Relaxed structures: Cmcm ZrGe2(010) on P21/m HfS3(001)

4 cells of ZrGe2(010) on 3 of HfS3(001), with [101] along [100]; the film is strained by +0.7% and −4.9% in the plane and +2.1% along its normal. The learned potential PET-MAD placed the film on the substrate, for up to three pairs of terminations. DFT then relaxed up to 6 Å on each side of the interface, with the rest of the substrate held and the rest of the film rigid, and the same atoms of each slab alone.

The interface (32 Ge, 18 Hf, 54 S and 16 Zr atoms), relaxed in r2SCAN+rVV10:
120
Lattice="0 5.0957 0 -10.7726 0 0 0 0 53.76" pbc="T T F"
S -9.88 1.917 7.404
S -6.289 1.917 7.404
S -2.698 1.917 7.404
S -9.873 4.937 7.394
S -6.282 4.937 7.394
S -2.692 4.937 7.394
Hf -8.081 0.877 8.953
Hf -4.49 0.877 8.953
Hf -0.899 0.877 8.953
S -8.081 3.425 9.854
S -4.49 3.425 9.854
S -0.899 3.425 9.854
S -9.876 0.874 10.801
S -6.285 0.874 10.801
S -2.694 0.874 10.801
Hf -9.875 3.424 11.698
Hf -6.284 3.424 11.698
Hf -2.693 3.424 11.698
S -8.079 2.38 13.244
S -4.489 2.38 13.244
S -0.898 2.38 13.244
S -8.079 4.452 13.259
S -4.489 4.452 13.259
S -0.898 4.452 13.259
S -9.875 1.025 16.301
S -6.284 1.025 16.301
S -2.693 1.025 16.301
S -9.875 3.098 16.317
S -6.284 3.098 16.317
S -2.693 3.098 16.317
Hf -8.079 2.054 17.862
Hf -4.489 2.054 17.862
Hf -0.898 2.054 17.862
S -8.079 4.603 18.764
S -4.489 4.603 18.764
S -0.898 4.603 18.764
S -9.875 2.053 19.715
S -6.284 2.053 19.715
S -2.693 2.053 19.715
Hf -9.875 4.602 20.617
Hf -6.284 4.602 20.617
Hf -2.693 4.602 20.617
S -8.079 0.535 22.178
S -4.489 0.535 22.178
S -0.898 0.535 22.178
S -8.079 3.558 22.162
S -4.489 3.558 22.162
S -0.898 3.558 22.162
S -9.875 2.203 25.22
S -6.284 2.203 25.22
S -2.693 2.203 25.22
S -9.875 4.276 25.235
S -6.284 4.276 25.235
S -2.693 4.276 25.235
Hf -8.079 3.232 26.781
Hf -4.489 3.232 26.781
Hf -0.898 3.232 26.781
S -8.088 0.685 27.711
S -4.48 0.685 27.711
S -0.899 0.685 27.73
S -9.855 3.233 28.633
S -6.284 3.232 28.609
S -2.714 3.232 28.634
Hf -9.851 0.687 29.582
Hf -6.284 0.685 29.564
Hf -2.719 0.682 29.584
S -0.897 1.956 30.982
S -0.899 4.508 30.982
S -4.516 1.945 31.07
S -8.05 1.95 31.07
S -8.055 4.52 31.069
S -4.522 4.514 31.07
Zr -6.287 0.685 32.84
Zr -0.903 0.684 33.245
Zr -8.923 3.226 33.229
Zr -3.657 3.238 33.231
Ge -6.29 3.232 33.899
Ge -9.004 0.684 33.952
Ge -3.575 0.685 33.953
Ge -0.904 3.232 33.97
Ge -10.327 1.957 35.717
Ge -4.946 1.956 35.664
Ge -7.636 4.508 35.664
Ge -2.254 4.506 35.718
Zr -7.635 1.968 36.477
Zr -2.261 1.953 36.487
Zr -10.321 4.512 36.487
Zr -4.947 4.497 36.477
Ge -8.983 0.684 38.686
Ge -6.291 0.684 38.688
Ge -3.596 0.684 38.686
Ge -0.905 0.684 38.688
Ge -8.984 3.231 38.688
Ge -6.29 3.232 38.686
Ge -3.598 3.231 38.688
Ge -0.903 3.232 38.686
Zr -10.332 1.958 40.888
Zr -4.946 1.958 40.888
Zr -7.639 4.506 40.888
Zr -2.253 4.506 40.888
Ge -7.639 1.957 41.68
Ge -2.252 1.957 41.68
Ge -10.332 4.505 41.68
Ge -4.946 4.505 41.68
Ge -6.294 0.684 43.475
Ge -0.908 0.684 43.475
Ge -8.987 3.232 43.475
Ge -3.601 3.232 43.475
Zr -8.989 0.684 44.104
Zr -3.602 0.684 44.104
Zr -6.296 3.232 44.104
Zr -0.909 3.232 44.104
Ge -10.337 1.963 46.419
Ge -7.639 1.961 46.405
Ge -4.95 1.963 46.419
Ge -2.253 1.961 46.405
Ge -10.332 4.509 46.405
Ge -7.643 4.511 46.419
Ge -4.946 4.509 46.405
Ge -2.257 4.511 46.419

The strained slab of Cmcm ZrGe2(010) alone (32 Ge and 16 Zr atoms), relaxed in r2SCAN+rVV10:
48
Lattice="0 5.0957 0 -10.7726 0 0 0 0 25.92" pbc="T T F"
Ge -6.297 3.231 5.569
Ge -0.911 3.231 5.568
Zr -8.99 3.229 6.316
Zr -3.604 3.229 6.317
Zr -6.296 0.683 6.413
Zr -0.91 0.683 6.412
Ge -8.99 0.681 6.994
Ge -3.603 0.681 6.995
Ge -10.444 2.082 8.49
Ge -5.058 2.082 8.49
Ge -7.534 4.376 8.489
Ge -2.147 4.376 8.489
Zr -7.713 1.885 9.459
Zr -2.327 1.885 9.459
Zr -10.265 4.573 9.459
Zr -4.878 4.573 9.459
Ge -8.988 0.681 11.652
Ge -6.296 0.68 11.655
Ge -3.601 0.681 11.652
Ge -0.91 0.68 11.655
Ge -8.989 3.228 11.655
Ge -6.294 3.229 11.652
Ge -3.603 3.228 11.655
Ge -0.908 3.229 11.652
Zr -10.337 1.955 13.854
Zr -4.951 1.955 13.854
Zr -7.644 4.503 13.854
Zr -2.258 4.503 13.854
Ge -7.644 1.954 14.646
Ge -2.257 1.954 14.646
Ge -10.337 4.502 14.646
Ge -4.951 4.502 14.646
Ge -6.299 0.681 16.442
Ge -0.913 0.681 16.442
Ge -8.992 3.229 16.442
Ge -3.606 3.229 16.442
Zr -8.994 0.681 17.07
Zr -3.607 0.681 17.07
Zr -6.301 3.229 17.07
Zr -0.914 3.229 17.07
Ge -10.341 1.96 19.385
Ge -7.644 1.958 19.371
Ge -4.955 1.96 19.385
Ge -2.258 1.958 19.371
Ge -10.337 4.506 19.371
Ge -7.648 4.508 19.385
Ge -4.951 4.506 19.371
Ge -2.262 4.508 19.385

The interface (32 Ge, 18 Hf, 54 S and 16 Zr atoms), relaxed in r2SCAN+rVV10:
120
Lattice="0 5.0957 0 -10.7726 0 0 0 0 53.76" pbc="T T F"
S -9.88 1.917 7.173
S -6.289 1.917 7.173
S -2.698 1.917 7.173
S -9.873 4.937 7.164
S -6.282 4.937 7.164
S -2.692 4.937 7.164
Hf -8.081 0.877 8.722
Hf -4.49 0.877 8.722
Hf -0.899 0.877 8.722
S -8.081 3.425 9.623
S -4.49 3.425 9.623
S -0.899 3.425 9.623
S -9.876 0.874 10.571
S -6.285 0.874 10.571
S -2.694 0.874 10.571
Hf -9.875 3.424 11.468
Hf -6.284 3.424 11.468
Hf -2.693 3.424 11.468
S -8.079 2.38 13.013
S -4.489 2.38 13.013
S -0.898 2.38 13.013
S -8.079 4.452 13.029
S -4.489 4.452 13.029
S -0.898 4.452 13.029
S -9.875 1.025 16.071
S -6.284 1.025 16.071
S -2.693 1.025 16.071
S -9.875 3.098 16.086
S -6.284 3.098 16.086
S -2.693 3.098 16.086
Hf -8.079 2.054 17.632
Hf -4.489 2.054 17.632
Hf -0.898 2.054 17.632
S -8.079 4.603 18.533
S -4.489 4.603 18.533
S -0.898 4.603 18.533
S -9.875 2.053 19.485
S -6.284 2.053 19.485
S -2.693 2.053 19.485
Hf -9.875 4.602 20.387
Hf -6.284 4.602 20.387
Hf -2.693 4.602 20.387
S -8.079 0.535 21.947
S -4.489 0.535 21.947
S -0.898 0.535 21.947
S -8.079 3.558 21.932
S -4.489 3.558 21.932
S -0.898 3.558 21.932
S -9.875 2.203 24.99
S -6.284 2.203 24.99
S -2.693 2.203 24.99
S -9.875 4.276 25.005
S -6.284 4.276 25.005
S -2.693 4.276 25.005
Hf -8.079 3.232 26.55
Hf -4.489 3.232 26.55
Hf -0.898 3.232 26.55
S -8.086 0.695 27.487
S -4.456 0.682 27.515
S -0.926 0.683 27.519
S -9.882 3.237 28.363
S -6.279 3.237 28.355
S -2.691 3.232 28.415
Hf -6.283 0.705 29.346
Hf -9.877 0.708 29.359
Hf -2.693 0.652 29.436
S -8.077 4.42 30.59
S -4.506 2.048 30.711
S -0.887 2.043 30.743
S -8.071 1.914 30.822
S -0.831 4.549 30.876
S -4.563 4.553 30.865
Ge -5.283 1.964 32.931
Ge -0.009 1.96 32.945
Ge -8.034 4.519 32.885
Ge -2.639 4.522 33.213
Zr -8.033 1.963 33.618
Zr -10.751 4.514 33.701
Zr -5.31 4.518 33.685
Zr -2.641 1.972 33.81
Ge -9.369 0.696 35.893
Ge -6.691 0.696 35.892
Ge -4.002 0.695 35.942
Ge -1.286 0.694 35.948
Ge -9.368 3.239 35.89
Ge -6.691 3.24 35.884
Ge -4.003 3.249 35.94
Ge -1.285 3.247 35.944
Zr -10.723 1.969 38.131
Zr -5.337 1.969 38.131
Zr -8.03 4.516 38.131
Zr -2.644 4.516 38.131
Ge -8.03 1.968 38.923
Ge -2.643 1.968 38.923
Ge -10.723 4.515 38.923
Ge -5.337 4.515 38.923
Ge -6.68 0.697 40.661
Ge -1.294 0.697 40.661
Ge -9.374 3.245 40.661
Ge -3.987 3.245 40.661
Zr -9.373 0.697 41.452
Zr -3.987 0.697 41.452
Zr -6.68 3.244 41.452
Zr -1.294 3.244 41.452
Ge -10.717 1.971 43.655
Ge -8.028 1.972 43.652
Ge -5.331 1.971 43.655
Ge -2.642 1.972 43.652
Ge -10.722 4.52 43.652
Ge -8.024 4.519 43.655
Ge -5.335 4.52 43.652
Ge -2.638 4.519 43.655
Zr -6.684 0.699 45.831
Zr -1.297 0.699 45.831
Zr -9.377 3.247 45.831
Zr -3.991 3.247 45.831
Ge -9.374 0.7 46.606
Ge -3.988 0.7 46.606
Ge -6.681 3.248 46.606
Ge -1.295 3.248 46.606

The strained slab of Cmcm ZrGe2(010) alone (32 Ge and 16 Zr atoms), relaxed in r2SCAN+rVV10:
48
Lattice="0 5.0957 0 -10.7726 0 0 0 0 26.88" pbc="T T F"
Ge -10.721 1.98 6.638
Ge -5.337 1.98 6.639
Ge -8.029 4.528 6.694
Ge -2.642 4.528 6.665
Zr -8.029 1.98 7.406
Zr -2.642 1.981 7.405
Zr -10.723 4.528 7.405
Zr -5.335 4.528 7.405
Ge -9.376 0.706 9.614
Ge -6.681 0.707 9.613
Ge -3.989 0.706 9.614
Ge -1.296 0.707 9.612
Ge -9.376 3.254 9.613
Ge -6.681 3.255 9.614
Ge -3.989 3.254 9.612
Ge -1.296 3.255 9.614
Zr -10.722 1.98 11.816
Zr -5.336 1.98 11.816
Zr -8.029 4.528 11.816
Zr -2.643 4.528 11.816
Ge -8.028 1.979 12.609
Ge -2.642 1.979 12.609
Ge -10.722 4.527 12.609
Ge -5.335 4.527 12.609
Ge -6.679 0.709 14.346
Ge -1.293 0.709 14.346
Ge -9.372 3.256 14.346
Ge -3.986 3.256 14.346
Zr -9.372 0.708 15.137
Zr -3.986 0.708 15.137
Zr -6.679 3.256 15.137
Zr -1.292 3.256 15.137
Ge -10.716 1.982 17.34
Ge -8.027 1.984 17.338
Ge -5.33 1.982 17.34
Ge -2.641 1.984 17.338
Ge -10.72 4.532 17.338
Ge -8.023 4.53 17.34
Ge -5.334 4.532 17.338
Ge -2.636 4.53 17.34
Zr -6.682 0.711 19.516
Zr -1.296 0.711 19.516
Zr -9.376 3.259 19.516
Zr -3.989 3.259 19.516
Ge -9.373 0.711 20.291
Ge -3.986 0.711 20.291
Ge -6.679 3.259 20.291
Ge -1.293 3.259 20.291

The interface (32 Ge, 18 Hf, 54 S and 16 Zr atoms), relaxed in r2SCAN+rVV10:
120
Lattice="0 5.0957 0 -10.7726 0 0 0 0 53.76" pbc="T T F"
S -9.88 1.917 6.976
S -6.289 1.917 6.976
S -2.698 1.917 6.976
S -9.873 4.937 6.967
S -6.282 4.937 6.967
S -2.692 4.937 6.967
Hf -8.081 0.877 8.526
Hf -4.49 0.877 8.526
Hf -0.899 0.877 8.526
S -8.081 3.425 9.426
S -4.49 3.425 9.426
S -0.899 3.425 9.426
S -9.876 0.874 10.374
S -6.285 0.874 10.374
S -2.694 0.874 10.374
Hf -9.875 3.424 11.271
Hf -6.284 3.424 11.271
Hf -2.693 3.424 11.271
S -8.079 2.38 12.816
S -4.489 2.38 12.816
S -0.898 2.38 12.816
S -8.079 4.452 12.832
S -4.489 4.452 12.832
S -0.898 4.452 12.832
S -9.875 1.025 15.874
S -6.284 1.025 15.874
S -2.693 1.025 15.874
S -9.875 3.098 15.89
S -6.284 3.098 15.89
S -2.693 3.098 15.89
Hf -8.079 2.054 17.435
Hf -4.489 2.054 17.435
Hf -0.898 2.054 17.435
S -8.079 4.603 18.336
S -4.489 4.603 18.336
S -0.898 4.603 18.336
S -9.875 2.053 19.288
S -6.284 2.053 19.288
S -2.693 2.053 19.288
Hf -9.875 4.602 20.19
Hf -6.284 4.602 20.19
Hf -2.693 4.602 20.19
S -8.079 3.558 21.735
S -4.489 3.558 21.735
S -0.898 3.558 21.735
S -8.079 0.535 21.75
S -4.489 0.535 21.75
S -0.898 0.535 21.75
S -9.875 2.203 24.793
S -6.284 2.203 24.793
S -2.693 2.203 24.793
S -9.875 4.276 24.808
S -6.284 4.276 24.808
S -2.693 4.276 24.808
Hf -8.079 3.232 26.354
Hf -4.489 3.232 26.354
Hf -0.898 3.232 26.354
S -8.082 0.685 27.25
S -4.484 0.686 27.255
S -0.902 0.685 27.259
S -9.876 3.233 28.211
S -6.284 3.233 28.207
S -2.693 3.233 28.215
Hf -9.874 0.685 29.111
Hf -6.285 0.685 29.103
Hf -2.695 0.685 29.12
S -8.075 1.725 30.655
S -4.497 1.723 30.672
S -0.895 1.724 30.68
S -8.077 4.742 30.656
S -4.498 4.741 30.67
S -0.897 4.744 30.684
Ge -9.759 1.939 34.11
Ge -7.202 1.938 34.109
Ge -1.853 1.933 34.116
Ge -9.754 4.548 34.109
Ge -7.194 4.544 34.122
Ge -4.366 4.552 34.14
Ge -1.84 4.556 34.148
Ge -4.377 1.931 34.169
Zr -5.788 3.244 36.327
Zr -0.41 3.241 36.306
Zr -8.487 0.694 36.468
Zr -3.1 0.696 36.505
Ge -5.794 0.696 37.068
Ge -0.407 0.693 37.065
Ge -8.486 3.242 37.062
Ge -3.098 3.243 37.056
Ge -7.14 1.969 38.86
Ge -1.754 1.969 38.86
Ge -9.833 4.516 38.86
Ge -4.447 4.516 38.86
Zr -9.833 1.968 39.651
Zr -4.447 1.968 39.651
Zr -7.14 4.516 39.651
Zr -1.753 4.516 39.651
Ge -5.794 0.693 41.849
Ge -0.407 0.693 41.849
Ge -8.487 3.241 41.849
Ge -3.1 3.241 41.849
Ge -8.488 0.692 41.852
Ge -3.102 0.692 41.852
Ge -5.795 3.24 41.852
Ge -0.409 3.24 41.852
Zr -7.144 1.967 44.035
Zr -1.758 1.967 44.035
Zr -9.837 4.515 44.035
Zr -4.451 4.515 44.035
Ge -9.835 1.967 44.872
Ge -4.448 1.967 44.872
Ge -7.141 4.515 44.872
Ge -1.755 4.515 44.872
Zr -5.794 0.693 46.912
Zr -0.408 0.693 46.912
Zr -8.487 3.24 46.912
Zr -3.101 3.24 46.912
Ge -8.486 0.691 46.969
Ge -3.1 0.691 46.969
Ge -5.793 3.239 46.969
Ge -0.407 3.239 46.969

The strained slab of Cmcm ZrGe2(010) alone (32 Ge and 16 Zr atoms), relaxed in r2SCAN+rVV10:
48
Lattice="0 5.0957 0 -10.7726 0 0 0 0 25.92" pbc="T T F"
Ge -9.843 1.967 6.516
Ge -7.15 1.967 6.531
Ge -4.456 1.968 6.522
Ge -1.763 1.967 6.532
Ge -9.839 4.516 6.526
Ge -7.151 4.516 6.513
Ge -4.452 4.517 6.521
Ge -1.766 4.517 6.512
Zr -5.802 3.242 8.848
Zr -0.416 3.241 8.848
Zr -8.495 0.693 8.851
Zr -3.109 0.693 8.851
Ge -5.802 0.694 9.476
Ge -0.416 0.693 9.477
Ge -8.495 3.241 9.477
Ge -3.109 3.241 9.476
Ge -7.148 1.967 11.278
Ge -1.762 1.967 11.278
Ge -9.841 4.515 11.278
Ge -4.455 4.515 11.278
Zr -9.841 1.966 12.069
Zr -4.454 1.966 12.069
Zr -7.148 4.514 12.069
Zr -1.761 4.514 12.069
Ge -8.496 0.69 14.27
Ge -5.801 0.691 14.268
Ge -3.11 0.69 14.27
Ge -0.415 0.691 14.268
Ge -8.495 3.239 14.268
Ge -5.803 3.238 14.27
Ge -3.108 3.239 14.268
Ge -0.417 3.238 14.27
Zr -7.152 1.966 16.453
Zr -1.765 1.966 16.453
Zr -9.845 4.513 16.453
Zr -4.458 4.513 16.453
Ge -9.842 1.965 17.29
Ge -4.456 1.965 17.29
Ge -7.149 4.513 17.29
Ge -1.763 4.513 17.29
Zr -5.802 0.691 19.33
Zr -0.416 0.691 19.33
Zr -8.495 3.239 19.33
Zr -3.109 3.239 19.33
Ge -8.494 0.689 19.387
Ge -3.108 0.689 19.387
Ge -5.801 3.237 19.387
Ge -0.415 3.237 19.387
